Relaxed structures from a DFT study of interstitial H near the interface of SiO2 on Si(111)

They can include metastable forms and reference structures, such as a clean host or a free molecule. Learned potentials proposed many of the starting structures, and made any amorphous part.

A periodic cell (H7O85Si182, net moment 1 μB), relaxed in r2SCAN:
274
Lattice="11.5491 0 0 0 13.3358 0 -0.2515 0.7446 30.4363" pbc="T T T"
Si 9.553 3.655 0.558
Si 11.433 0.304 0.693
Si 1.946 3.467 0.733
Si 0.025 6.912 0.74
Si 3.748 6.953 0.732
Si 1.839 10.294 0.698
Si 5.593 10.326 0.687
Si 9.539 10.276 0.67
Si 7.615 0.228 0.828
Si 3.761 0.404 0.795
Si 5.637 3.621 0.803
Si 7.606 6.864 0.848
Si 7.634 2.522 1.373
Si 11.453 2.524 1.439
Si 7.567 9.171 1.369
Si 1.835 12.528 1.438
Si 1.895 5.732 1.484
Si 9.602 5.828 1.489
Si 3.73 9.167 1.518
Si 11.472 9.159 1.452
Si 5.639 12.514 1.508
Si 9.567 12.472 1.524
Si 5.648 5.833 1.581
Si 3.802 2.513 1.758
Si 7.635 2.477 3.78
Si 11.466 2.504 3.82
Si 1.869 5.781 3.848
Si 9.581 5.813 3.843
Si 7.603 9.161 3.768
Si 11.459 9.154 3.817
Si 1.837 12.506 3.814
Si 5.676 5.826 3.913
Si 3.761 9.159 3.863
Si 5.684 12.504 3.869
Si 9.542 12.485 3.876
Si 3.781 2.497 4.047
Si 9.55 1.383 4.608
Si 7.639 4.707 4.592
Si 11.487 4.703 4.643
Si 1.835 8.023 4.594
Si 9.529 8.049 4.59
Si 5.697 8.061 4.629
Si 3.751 11.384 4.63
Si 7.61 11.362 4.61
Si 11.479 11.37 4.615
Si 1.818 1.367 4.656
Si 5.735 1.374 4.665
Si 3.774 4.727 4.728
Si 1.829 1.36 7.014
Si 5.726 1.364 7.013
Si 9.55 1.373 6.973
Si 7.638 4.704 6.956
Si 11.485 4.703 6.992
Si 1.848 8.03 6.955
Si 9.543 8.04 6.964
Si 5.707 8.053 6.985
Si 3.767 11.378 6.993
Si 7.626 11.361 6.973
Si 11.473 11.368 6.973
Si 3.779 4.715 7.054
Si 1.839 10.245 7.75
Si 7.641 0.241 7.769
Si 11.454 0.243 7.782
Si 3.778 0.263 7.78
Si 1.848 3.587 7.785
Si 5.725 3.595 7.761
Si 9.553 3.595 7.751
Si 3.777 6.944 7.771
Si 7.623 6.925 7.76
Si 11.476 6.932 7.753
Si 5.699 10.269 7.771
Si 9.552 10.257 7.764
Si 3.784 0.257 10.148
Si 1.857 3.586 10.133
Si 5.739 3.588 10.106
Si 9.56 3.594 10.101
Si -0.055 6.927 10.115
Si 3.787 6.926 10.119
Si 7.631 6.925 10.13
Si 1.839 10.233 10.106
Si 5.71 10.262 10.13
Si 9.562 10.257 10.132
Si 7.638 13.571 10.122
Si 11.456 13.573 10.142
Si -0.082 2.473 10.886
Si 3.807 2.506 10.885
Si 7.655 2.458 10.886
Si 1.869 5.808 10.91
Si 5.7 5.799 10.907
Si 9.57 5.82 10.882
Si -0.082 9.131 10.945
Si 3.774 9.147 10.883
Si 7.639 9.153 10.916
Si 1.845 12.45 10.88
Si 5.713 12.475 10.932
Si 9.533 12.467 10.961
Si -0.072 2.472 13.23
Si 3.825 2.528 13.233
Si 7.673 2.45 13.236
Si 9.589 5.82 13.232
Si 3.772 9.141 13.224
Si 1.838 12.431 13.228
Si 1.886 5.804 13.274
Si 5.698 5.784 13.27
Si -0.092 9.119 13.325
Si 7.646 9.153 13.28
Si 5.714 12.473 13.299
Si 9.511 12.472 13.338
Si 1.895 1.356 13.844
Si 7.672 4.683 13.94
Si 5.724 1.39 14.017
Si -0.048 4.69 14.022
Si 5.704 8.029 13.956
Si 3.774 11.345 14.028
Si 9.582 1.373 14.117
Si 1.873 8.022 14.056
Si 9.517 7.999 14.136
Si -0.111 11.358 14.071
Si 3.778 4.714 14.181
Si 7.596 11.34 14.191
Si 1.937 1.331 16.129
Si 7.701 4.644 16.258
Si 5.697 8.023 16.275
Si 5.721 1.397 16.359
Si -0.015 4.699 16.37
Si 1.887 8.024 16.413
Si 3.745 11.329 16.377
Si 11.382 11.348 16.431
Si 9.614 1.392 16.512
Si 9.476 7.93 16.536
Si 3.781 4.715 16.629
Si 7.552 11.314 16.617
Si 3.807 13.57 17.036
Si 1.819 3.441 17.148
Si 1.772 10.262 17.107
Si 0.076 13.607 17.072
Si 5.808 3.621 17.161
Si 9.624 3.662 17.245
Si 7.448 6.77 17.18
Si -0.037 6.914 17.171
Si 7.613 13.629 17.167
Si 3.853 7.029 17.311
Si 5.558 10.137 17.285
Si 9.497 10.149 17.314
H 3.765 13.607 18.517
O 1.523 2.997 18.732
O 6.909 6.441 18.737
O 1.657 10.305 18.744
O 0.552 13.78 18.657
O 7.421 0.522 18.795
O 6.147 3.842 18.775
O 9.742 3.892 18.89
O 4.131 7.409 18.923
O 5.239 9.826 18.902
O 9.562 9.941 18.969
Si 1.197 1.635 19.546
Si 0.156 6.817 19.498
Si 6.563 5.137 19.667
H 1.188 5.832 19.899
Si 4.53 8.698 19.858
O 10.234 6.28 20.038
O 0.587 8.281 20.116
O 7.962 11.659 20.091
Si 8.031 13.267 20.149
Si 9.527 4.816 20.214
Si 1.612 9.548 20.16
O 2.543 1.109 20.274
O 9.55 13.764 20.335
Si 8.902 10.375 20.376
O 7.933 4.872 20.486
O 3.137 9.165 20.539
O 0.125 1.916 20.719
O 5.309 5.316 20.697
O 5.531 8.45 21.135
O 7.991 9.229 21.059
O 1.113 10.63 21.248
Si 10.639 0.893 21.425
O 10.041 10.74 21.445
O 7.211 13.797 21.405
O 4.781 1.437 21.54
O 10.175 4.179 21.536
Si 3.18 1.498 21.694
O -0.132 12.914 21.943
Si 6.703 9.141 22.035
Si -0.12 11.3 22.022
O 2.725 2.997 22.13
Si 5.183 5.486 22.3
Si 6.038 0.892 22.378
O 9.992 1.778 22.63
O 1.4 6.876 22.575
O 6.278 10.614 22.568
O 6.636 6.069 22.686
O 3.941 6.436 22.765
Si 10.438 3.332 22.869
H 0.607 7.28 22.932
O 2.673 13.809 22.854
O 5.098 4.102 23.15
O 0.425 3.36 23.281
O 5.56 12.989 23.275
O 6.626 2.008 23.376
Si 1.996 3.403 23.526
O 7.082 8.4 23.45
Si 2.544 6.372 23.606
O -0.011 10.874 23.567
Si 6.021 11.566 23.838
Si 7.016 6.885 24.009
O 9.697 4.01 24.124
O 2.397 4.842 24.073
Si 6.011 3.254 24.172
Si 2.307 0.742 24.416
O 8.423 6.333 24.626
O 2.416 2.332 24.666
O 0.78 13.66 24.695
O 7.234 4.051 24.835
O 4.828 11.056 24.795
O 7.337 11.747 24.794
H 9.887 13.112 24.839
O 2.301 10.91 24.933
O 2.371 7.184 25.01
Si 0.719 10.621 24.969
Si 8.654 4.771 25.058
O 5.794 6.598 25.061
O 0.576 9.065 25.322
O 5.1 2.76 25.417
O 3.336 13.267 25.363
Si 3.555 11.676 25.576
Si 11.123 13.104 25.619
Si 1.479 7.977 26.099
O 0.029 11.599 26.059
Si 7.55 11.981 26.373
O 9.108 4.674 26.612
Si 5.734 6.249 26.646
O 7.576 13.572 26.749
O 10.907 0.675 26.932
O 8.943 11.312 26.853
Si 5.099 3.222 26.963
O 0.346 7.189 26.974
O 5.792 4.683 27.052
O 7.054 6.994 27.161
O 2.502 8.625 27.177
O 6.374 11.343 27.248
O 3.77 11.446 27.168
O 4.371 6.795 27.285
O 3.632 3.269 27.592
O 5.938 2.107 27.819
O 8.505 2.446 27.837
O 10.95 3.18 27.817
Si 7.351 1.372 27.853
O 1.55 1.744 27.938
Si 9.449 3.762 27.9
O 10.624 9.438 27.891
Si -0.051 1.669 28.048
Si 3.788 8.105 28.013
O 4.942 9.236 27.98
Si 5.037 10.845 27.984
O 9.476 7.096 28.089
Si 10.915 7.831 28.1
Si 9.269 10.31 28.086
O 8.04 9.258 28.196
Si 7.967 7.642 28.287
Si 2.676 2.613 28.707
O 9.228 4.486 29.327
H 7.995 13.079 29.307
O 9.284 11.232 29.43
O 7.467 13.9 29.371
O 11.025 1.08 29.478
O 0.03 7.61 29.543
O 3.398 7.736 29.521
O 5.106 11.356 29.503
O 3.512 1.562 29.62
O 1.979 3.806 29.571
H 1.615 11.007 29.641
O 7.273 7.256 29.673
H 5.221 4.384 29.757

A periodic cell (H7O85Si182, charge -1), relaxed in r2SCAN:
274
Lattice="11.5491 0 0 0 13.3358 0 -0.2515 0.7446 30.4363" pbc="T T T"
Si 9.526 3.658 0.573
Si 9.564 10.256 0.594
Si 7.588 0.207 0.658
Si 11.406 0.299 0.708
Si 1.933 3.478 0.741
Si 0.018 6.928 0.742
Si 3.743 6.966 0.746
Si 1.793 10.282 0.747
Si 5.491 10.418 0.69
Si 3.753 0.418 0.802
Si 5.65 3.617 0.815
Si 7.614 6.878 0.76
Si 7.486 9.213 0.853
Si 7.628 2.477 1.385
Si 11.438 2.529 1.444
Si 1.822 12.536 1.442
Si 1.885 5.745 1.489
Si 5.667 5.846 1.548
Si 9.587 5.846 1.489
Si 3.701 9.185 1.546
Si 11.433 9.152 1.514
Si 9.52 12.459 1.461
Si 5.639 12.569 1.542
Si 3.792 2.53 1.758
Si 7.619 9.156 3.644
Si 7.636 2.484 3.782
Si 11.457 2.506 3.824
Si 9.578 5.84 3.848
Si 1.835 12.508 3.819
Si 9.519 12.467 3.824
Si 1.867 5.787 3.856
Si 5.689 5.858 3.891
Si 11.446 9.14 3.864
Si 3.775 9.154 3.887
Si 5.696 12.499 3.888
Si 3.785 2.504 4.049
Si 9.54 1.363 4.599
Si 7.634 4.715 4.587
Si 11.475 4.712 4.647
Si 1.838 8.029 4.621
Si 5.748 8.093 4.628
Si 9.483 8.075 4.62
Si 7.611 11.314 4.603
Si 3.751 11.392 4.637
Si 11.46 11.379 4.607
Si 1.815 1.376 4.661
Si 5.737 1.374 4.68
Si 3.786 4.743 4.718
Si 1.828 1.368 7.02
Si 5.726 1.375 7.024
Si 9.544 1.374 6.968
Si 3.78 4.727 7.05
Si 7.636 4.719 6.954
Si 11.482 4.713 6.999
Si 1.847 8.029 6.977
Si 9.549 8.039 6.981
Si 5.7 8.054 6.98
Si 3.765 11.383 6.999
Si 7.625 11.375 6.961
Si 11.463 11.377 6.969
Si 9.547 3.6 7.75
Si 7.638 0.246 7.782
Si 3.775 0.271 7.79
Si 11.448 0.252 7.788
Si 1.847 3.599 7.79
Si 5.723 3.607 7.77
Si 7.618 6.938 7.774
Si 11.474 6.937 7.781
Si 3.778 6.951 7.792
Si 1.831 10.256 7.755
Si 5.701 10.274 7.771
Si 9.543 10.264 7.771
Si 7.633 0.25 10.132
Si 11.451 0.249 10.149
Si 1.854 3.598 10.139
Si 5.734 3.603 10.116
Si 9.553 3.604 10.102
Si -0.054 6.932 10.136
Si 3.779 6.933 10.137
Si 7.624 6.934 10.142
Si 1.831 10.246 10.111
Si 5.705 10.272 10.13
Si 9.556 10.269 10.138
Si 3.779 0.269 10.158
Si -0.088 2.486 10.894
Si 3.802 2.518 10.899
Si 7.648 2.47 10.899
Si 1.866 5.816 10.936
Si 5.693 5.811 10.927
Si 9.564 5.829 10.893
Si 3.767 9.16 10.89
Si 7.632 9.165 10.926
Si 1.838 12.463 10.892
Si 5.708 12.485 10.941
Si -0.087 9.143 10.955
Si 9.527 12.479 10.972
Si -0.078 2.485 13.239
Si 3.821 2.541 13.247
Si 7.668 2.464 13.246
Si 9.586 5.83 13.24
Si 3.765 9.154 13.231
Si 1.834 12.444 13.239
Si 1.883 5.812 13.295
Si 5.692 5.796 13.287
Si -0.094 9.131 13.333
Si 7.642 9.166 13.29
Si 5.71 12.484 13.309
Si 9.507 12.485 13.347
Si 1.889 1.37 13.858
Si 5.721 1.401 14.03
Si -0.053 4.701 14.039
Si 7.669 4.696 13.95
Si 5.697 8.044 13.967
Si 3.769 11.358 14.04
Si 9.576 1.386 14.128
Si 1.87 8.034 14.071
Si 9.515 8.01 14.141
Si -0.116 11.37 14.081
Si 3.774 4.725 14.205
Si 7.592 11.353 14.204
Si 1.933 1.344 16.143
Si 7.7 4.657 16.263
Si 5.696 8.04 16.285
Si 5.72 1.407 16.372
Si -0.017 4.71 16.387
Si 1.888 8.034 16.427
Si 3.742 11.341 16.389
Si 11.38 11.359 16.439
Si 9.61 1.405 16.523
Si 9.481 7.942 16.537
Si 7.552 11.328 16.63
Si 3.778 4.728 16.654
Si 3.804 13.581 17.048
Si 1.77 10.273 17.118
Si 0.071 13.617 17.082
Si 1.815 3.45 17.171
Si 5.809 3.633 17.17
Si 7.453 6.787 17.175
Si -0.035 6.925 17.189
Si 7.612 13.643 17.186
Si 9.621 3.674 17.255
Si 3.857 7.046 17.332
Si 5.559 10.153 17.298
Si 9.497 10.158 17.32
H 3.764 13.616 18.528
O 6.921 6.461 18.731
O 0.544 13.783 18.666
O 7.427 0.538 18.813
O 1.513 2.997 18.75
O 6.167 3.855 18.778
O 1.651 10.314 18.753
O 9.739 3.902 18.898
O 4.14 7.437 18.939
O 5.242 9.851 18.915
O 9.568 9.934 18.97
Si 0.164 6.825 19.519
Si 1.195 1.63 19.564
Si 6.573 5.158 19.662
H 1.203 5.843 19.91
Si 4.538 8.725 19.88
O 10.247 6.28 20.055
O 0.596 8.289 20.132
O 7.973 11.66 20.071
Si 9.529 4.821 20.228
Si 1.613 9.563 20.174
Si 8.032 13.268 20.166
O 2.545 1.096 20.274
Si 8.904 10.375 20.376
O 9.549 13.768 20.36
O 7.936 4.895 20.488
O 3.139 9.188 20.549
O 0.129 1.903 20.741
O 5.311 5.355 20.668
O 7.993 9.23 21.054
O 5.533 8.494 21.16
O 1.113 10.647 21.253
O 10.043 10.74 21.44
O 7.205 13.771 21.422
Si 10.64 0.888 21.455
O 10.161 4.164 21.542
O 4.774 1.393 21.552
Si 3.175 1.469 21.705
Si -0.126 11.29 22.044
O -0.143 12.904 21.973
O 2.721 2.967 22.137
Si 6.723 9.164 22.061
Si 5.19 5.504 22.276
Si 6.037 0.876 22.404
O 1.381 6.858 22.634
O 6.346 10.644 22.603
O 10.003 1.777 22.656
O 6.634 6.099 22.668
O 3.936 6.438 22.728
O 2.648 13.779 22.85
Si 10.433 3.337 22.889
H 0.637 7.314 23.034
O 5.114 4.104 23.081
O 0.425 3.404 23.273
O 5.577 12.987 23.32
O 6.623 2.018 23.368
Si 1.995 3.388 23.532
O 7.105 8.407 23.46
Si 2.571 6.353 23.616
O -0.023 10.82 23.572
Si 6.054 11.569 23.896
Si 7.019 6.888 24.011
Si 5.99 3.268 24.149
O 9.682 4.002 24.135
O 2.444 4.817 24.069
Si 2.284 0.706 24.418
O 8.424 6.321 24.612
O 2.368 2.297 24.665
O 0.766 13.602 24.697
O 7.208 4.066 24.814
O 4.828 11.023 24.785
O 2.306 10.897 24.897
O 7.327 11.755 24.886
H 9.884 13.056 24.864
O 5.783 6.615 25.047
O 2.47 7.159 25.022
Si 0.733 10.57 24.967
Si 8.635 4.762 25.073
O 0.641 8.999 25.284
O 3.337 13.245 25.344
O 5.019 2.812 25.353
Si 3.558 11.652 25.563
Si 11.118 13.047 25.644
Si 1.562 7.949 26.102
O 0.041 11.537 26.061
Si 7.552 12 26.48
O 9.083 4.65 26.618
Si 5.753 6.25 26.638
O 7.557 13.578 26.831
Si 5.054 3.222 26.921
O 8.971 11.325 26.872
O 5.745 4.684 27.014
O 0.475 7.114 26.984
O 10.932 13.959 26.952
O 7.134 6.904 27.103
O 3.758 11.43 27.146
O 2.561 8.651 27.163
O 4.443 6.853 27.325
O 6.372 11.336 27.339
O 3.591 3.289 27.572
O 5.884 2.103 27.723
O 10.723 9.353 27.709
O 10.912 3.146 27.797
O 1.538 1.754 27.943
O 8.442 2.451 27.859
Si 9.408 3.728 27.913
Si 7.287 1.355 27.975
O 9.581 6.996 28.034
O 8.179 9.155 28
Si 9.387 10.241 28.005
Si 5.002 10.902 28.05
Si -0.062 1.651 28.055
Si 10.994 7.778 28.058
Si 3.816 8.139 28.055
O 4.941 9.287 28.105
Si 8.072 7.56 28.209
Si 2.662 2.628 28.707
O 9.235 4.471 29.342
O 9.587 11.043 29.388
O 11.04 1.084 29.496
O 0.04 7.657 29.546
O 3.359 7.729 29.535
O 4.87 11.498 29.532
O 7.287 14.048 29.452
O 3.502 1.587 29.63
O 1.965 3.819 29.58
O 7.384 7.171 29.6
H 1.564 10.973 29.691
H 5.229 4.358 29.769
H 7.086 9.992 29.766

A periodic cell (H7O85Si182, charge -1), relaxed in r2SCAN:
274
Lattice="11.5491 0 0 0 13.3358 0 -0.2515 0.7446 30.4363" pbc="T T T"
Si 9.304 10.431 0.357
Si 9.514 3.636 0.556
Si 7.602 0.266 0.678
Si 11.414 0.293 0.703
Si 1.928 3.484 0.74
Si 0.006 7.007 0.707
Si 1.762 10.263 0.736
Si 5.583 10.325 0.708
Si 3.761 0.399 0.78
Si 5.638 3.631 0.831
Si 3.721 6.961 0.758
Si 7.597 6.877 0.854
Si 7.609 2.509 1.419
Si 11.435 2.522 1.432
Si 9.608 5.835 1.448
Si 7.567 9.178 1.377
Si 11.305 9.243 1.43
Si 1.827 12.52 1.421
Si 1.843 5.758 1.466
Si 3.695 9.19 1.516
Si 5.665 12.534 1.488
Si 9.511 12.492 1.471
Si 5.633 5.846 1.58
Si 3.788 2.514 1.748
Si 7.628 2.491 3.801
Si 11.451 2.502 3.813
Si 1.847 5.792 3.834
Si 9.574 5.818 3.814
Si 7.6 9.145 3.762
Si 11.451 9.148 3.779
Si 1.829 12.503 3.799
Si 5.68 12.504 3.846
Si 9.541 12.48 3.82
Si 5.668 5.834 3.913
Si 3.75 9.157 3.861
Si 3.772 2.497 4.039
Si 9.537 1.368 4.606
Si 7.63 4.717 4.599
Si 11.468 4.705 4.639
Si 1.814 8.033 4.6
Si 5.688 8.069 4.64
Si 9.529 8.051 4.592
Si 3.746 11.391 4.623
Si 7.61 11.362 4.592
Si 11.463 11.364 4.597
Si 1.805 1.367 4.652
Si 5.724 1.372 4.669
Si 3.754 4.733 4.715
Si 1.82 1.365 7.012
Si 5.716 1.368 7.014
Si 9.542 1.376 6.97
Si 3.766 4.721 7.045
Si 7.631 4.719 6.96
Si 11.474 4.71 6.99
Si 1.841 8.033 6.957
Si 9.537 8.041 6.964
Si 5.694 8.056 6.994
Si 3.759 11.384 6.987
Si 7.62 11.367 6.956
Si 11.465 11.375 6.958
Si 1.828 10.253 7.75
Si 7.632 0.244 7.771
Si 11.444 0.247 7.786
Si 3.767 0.269 7.786
Si 1.835 3.593 7.789
Si 5.714 3.603 7.762
Si 9.542 3.6 7.755
Si 3.764 6.948 7.784
Si 7.614 6.937 7.776
Si 11.467 6.938 7.762
Si 5.692 10.278 7.772
Si 9.544 10.264 7.761
Si 11.448 0.247 10.146
Si 1.847 3.595 10.138
Si 5.728 3.6 10.109
Si 9.55 3.603 10.105
Si -0.063 6.935 10.122
Si 3.776 6.933 10.13
Si 7.621 6.936 10.143
Si 1.829 10.245 10.106
Si 5.701 10.273 10.131
Si 9.553 10.267 10.131
Si 7.629 13.58 10.124
Si 3.774 0.267 10.155
Si 3.797 2.516 10.898
Si 7.643 2.467 10.892
Si 11.456 2.483 10.896
Si 1.859 5.817 10.925
Si 5.689 5.809 10.921
Si 9.562 5.829 10.893
Si -0.089 9.143 10.949
Si 3.764 9.158 10.887
Si 7.63 9.167 10.926
Si 1.834 12.461 10.891
Si 5.704 12.486 10.942
Si 9.523 12.477 10.968
Si -0.08 2.484 13.241
Si 3.819 2.541 13.247
Si 7.665 2.461 13.242
Si 9.587 5.831 13.241
Si 3.765 9.154 13.228
Si 1.832 12.444 13.238
Si 1.88 5.814 13.287
Si 5.69 5.796 13.282
Si -0.095 9.132 13.329
Si 7.641 9.169 13.29
Si 5.709 12.486 13.31
Si 9.505 12.485 13.344
Si 1.888 1.37 13.858
Si 7.667 4.695 13.944
Si 5.72 1.402 14.034
Si -0.051 4.701 14.041
Si 5.697 8.044 13.964
Si 3.768 11.358 14.038
Si 9.573 1.385 14.13
Si 1.87 8.034 14.066
Si 9.515 8.012 14.14
Si 11.431 11.37 14.079
Si 3.772 4.726 14.201
Si 7.591 11.355 14.206
Si 1.933 1.345 16.142
Si 7.703 4.659 16.258
Si 5.699 8.042 16.282
Si 5.723 1.412 16.378
Si -0.01 4.711 16.391
Si 1.891 8.037 16.423
Si 3.745 11.343 16.386
Si 11.38 11.361 16.438
Si 9.609 1.406 16.527
Si 9.487 7.946 16.535
Si 7.555 11.332 16.635
Si 3.779 4.731 16.653
Si 3.805 13.584 17.046
Si 1.771 10.275 17.113
Si 0.072 13.618 17.084
Si 1.821 3.446 17.178
Si 5.812 3.64 17.171
Si 7.461 6.792 17.166
Si -0.031 6.929 17.189
Si 7.612 13.646 17.2
Si 9.623 3.677 17.253
Si 3.86 7.051 17.331
Si 5.561 10.156 17.296
Si 9.499 10.16 17.327
H 3.76 13.617 18.526
O 6.938 6.472 18.725
O 1.653 10.313 18.747
O 0.546 13.779 18.668
O 7.425 0.539 18.827
O 1.533 2.983 18.757
O 6.172 3.87 18.778
O 9.74 3.908 18.894
O 4.143 7.445 18.936
O 5.246 9.855 18.913
O 9.571 9.935 18.976
Si 0.171 6.831 19.519
Si 1.206 1.617 19.572
Si 6.584 5.174 19.66
H 1.211 5.847 19.903
Si 4.542 8.732 19.88
O 10.254 6.286 20.053
O 0.603 8.292 20.137
O 7.985 11.665 20.079
Si 9.537 4.827 20.227
Si 1.616 9.569 20.172
Si 8.037 13.272 20.18
O 2.548 1.065 20.282
Si 8.911 10.376 20.386
O 9.553 13.78 20.365
O 7.944 4.905 20.491
O 3.143 9.195 20.548
O 0.14 1.897 20.748
O 5.322 5.39 20.661
O 7.994 9.235 21.062
O 5.535 8.503 21.161
O 1.118 10.659 21.245
O 7.218 13.768 21.446
Si 10.643 0.892 21.464
O 10.178 4.164 21.533
O 10.051 10.733 21.452
O 4.783 1.363 21.557
Si 3.184 1.431 21.714
O -0.149 12.903 21.986
O 2.73 2.928 22.144
Si 6.72 9.176 22.066
Si -0.118 11.289 22.053
Si 5.2 5.525 22.269
Si 6.046 0.871 22.426
O 1.373 6.805 22.638
O 6.341 10.658 22.6
O 10.009 1.788 22.663
O 6.637 6.128 22.674
O 3.937 6.441 22.736
Si 10.447 3.348 22.887
O 2.663 13.74 22.861
O 5.139 4.11 23.044
H 0.636 7.273 23.038
O 0.439 3.403 23.275
O 6.616 2.021 23.387
O 5.592 12.991 23.356
Si 2.007 3.357 23.538
O 7.096 8.431 23.474
Si 2.571 6.32 23.621
O 0.005 10.81 23.575
Si 6.067 11.564 23.913
Si 7.02 6.91 24.022
Si 5.999 3.296 24.141
O 9.7 4.037 24.123
O 2.482 4.779 24.066
Si 2.287 0.669 24.427
O 8.43 6.353 24.62
O 2.365 2.262 24.67
O 0.769 13.56 24.695
O 7.228 4.087 24.795
O 4.839 11.016 24.799
O 2.318 10.852 24.938
O 7.357 11.737 24.886
H 9.886 13.028 24.888
O 2.446 7.109 25.033
Si 0.742 10.531 24.978
Si 8.65 4.79 25.063
O 5.798 6.621 25.067
O 5.007 2.894 25.346
O 0.639 8.953 25.255
O 3.332 13.214 25.369
Si 3.566 11.624 25.59
Si 11.129 13.014 25.656
Si 1.51 7.883 26.1
O 0.044 11.501 26.07
Si 7.553 11.952 26.491
O 9.109 4.699 26.606
Si 5.753 6.274 26.661
Si 5.07 3.269 26.922
O 0.4 7.03 26.946
O 8.975 11.31 26.919
O 7.493 13.515 26.882
O 5.82 4.705 27.041
O 10.963 13.939 26.956
O 7.066 7.042 27.162
O 2.485 8.573 27.194
O 3.775 11.4 27.177
O 4.379 6.784 27.305
O 6.376 11.197 27.265
O 10.645 9.241 27.499
O 3.61 3.347 27.584
O 5.871 2.109 27.689
O 8.439 2.446 27.666
O 10.908 3.141 27.78
Si 7.282 1.38 27.944
O 1.553 1.786 27.919
Si 9.399 3.714 27.866
Si -0.045 1.655 28.045
Si 10.931 7.725 28.019
Si 9.449 10.212 28.014
Si 5.029 10.807 28.026
O 9.49 6.988 28.122
Si 3.766 8.067 28.052
O 4.907 9.2 28.063
Si 8.008 7.625 28.311
O 8.164 9.233 28.257
Si 2.673 2.655 28.697
O 9.175 4.388 29.324
O 9.957 10.852 29.395
O 7.33 0.893 29.468
O 11.062 1.095 29.49
O 0.013 7.71 29.499
O 3.355 7.673 29.547
O 5.048 11.351 29.53
O 3.504 1.601 29.615
O 1.962 3.833 29.578
O 7.271 7.245 29.679
H 1.589 10.985 29.68
H 5.237 4.381 29.783
H 7.913 11.759 29.93
